Relaxed structures: Rh(001) on SrO(001) (rock salt structure)

The metal film is strained to fit the substrate, and the learned potential PET-MAD placed it. DFT then relaxed the substrate's upper half and the film's two nearest planes, with the rest of the film rigid.

The substrate's slab alone (20 O and 20 Sr atoms), relaxed in r2SCAN+rVV10:
40
Lattice="3.6347 7.2695 0 -7.2695 3.6347 0 0 0 27.1384" pbc="T T F"
Sr 0 -0.001 5.5
Sr -3.635 3.634 5.5
Sr 0 3.634 5.5
Sr -3.635 7.269 5.5
Sr 0 7.269 5.5
O -1.817 1.817 5.555
O -5.452 5.451 5.555
O -1.817 5.451 5.555
O 1.817 5.451 5.555
O -1.817 9.086 5.555
O 0 0 8.036
Sr -1.817 1.817 8.036
O -3.635 3.635 8.036
O 0 3.635 8.036
Sr -5.452 5.452 8.036
Sr -1.817 5.452 8.036
Sr 1.817 5.452 8.036
O -3.635 7.27 8.036
O 0 7.27 8.036
Sr -1.817 9.087 8.036
Sr 0 0 10.616
O -1.817 1.817 10.644
Sr -3.635 3.635 10.616
Sr 0 3.634 10.616
O -5.452 5.452 10.644
O -1.817 5.452 10.644
O 1.817 5.452 10.644
Sr -3.635 7.269 10.616
Sr 0 7.269 10.616
O -1.817 9.086 10.644
O 0 0 13.1
O -3.635 3.634 13.1
O 0 3.634 13.1
O -3.635 7.269 13.1
O 0 7.269 13.1
Sr -1.817 1.817 13.16
Sr -5.452 5.452 13.16
Sr -1.818 5.452 13.16
Sr 1.817 5.452 13.16
Sr -1.817 9.087 13.16

The strained film alone (36 Rh atoms), relaxed in r2SCAN+rVV10:
36
Lattice="3.6347 7.2695 0 -7.2695 3.6347 0 0 0 27.1384" pbc="T T F"
Rh -1.278 1.608 15.483
Rh -3.701 2.819 15.483
Rh -6.124 4.031 15.483
Rh -0.066 4.031 15.483
Rh -2.489 5.243 15.483
Rh -4.913 6.454 15.483
Rh 1.145 6.454 15.483
Rh -1.278 7.666 15.483
Rh -3.701 8.877 15.483
Rh 0.537 2.215 17.281
Rh -1.886 3.426 17.281
Rh -4.309 4.638 17.281
Rh 1.748 4.638 17.281
Rh -0.675 5.849 17.281
Rh -3.098 7.061 17.281
Rh 2.96 7.061 17.281
Rh 0.537 8.272 17.281
Rh -1.886 9.484 17.281
Rh -1.281 1.609 19.155
Rh -3.704 2.821 19.155
Rh -6.127 4.033 19.155
Rh -0.069 4.033 19.155
Rh -2.492 5.244 19.155
Rh -4.915 6.456 19.155
Rh 1.142 6.456 19.155
Rh -1.281 7.667 19.155
Rh -3.704 8.879 19.155
Rh 0.537 2.215 21.05
Rh -1.886 3.427 21.05
Rh -4.31 4.638 21.05
Rh 1.748 4.638 21.05
Rh -0.675 5.85 21.05
Rh -3.098 7.061 21.05
Rh 2.96 7.061 21.05
Rh 0.537 8.273 21.05
Rh -1.887 9.485 21.05
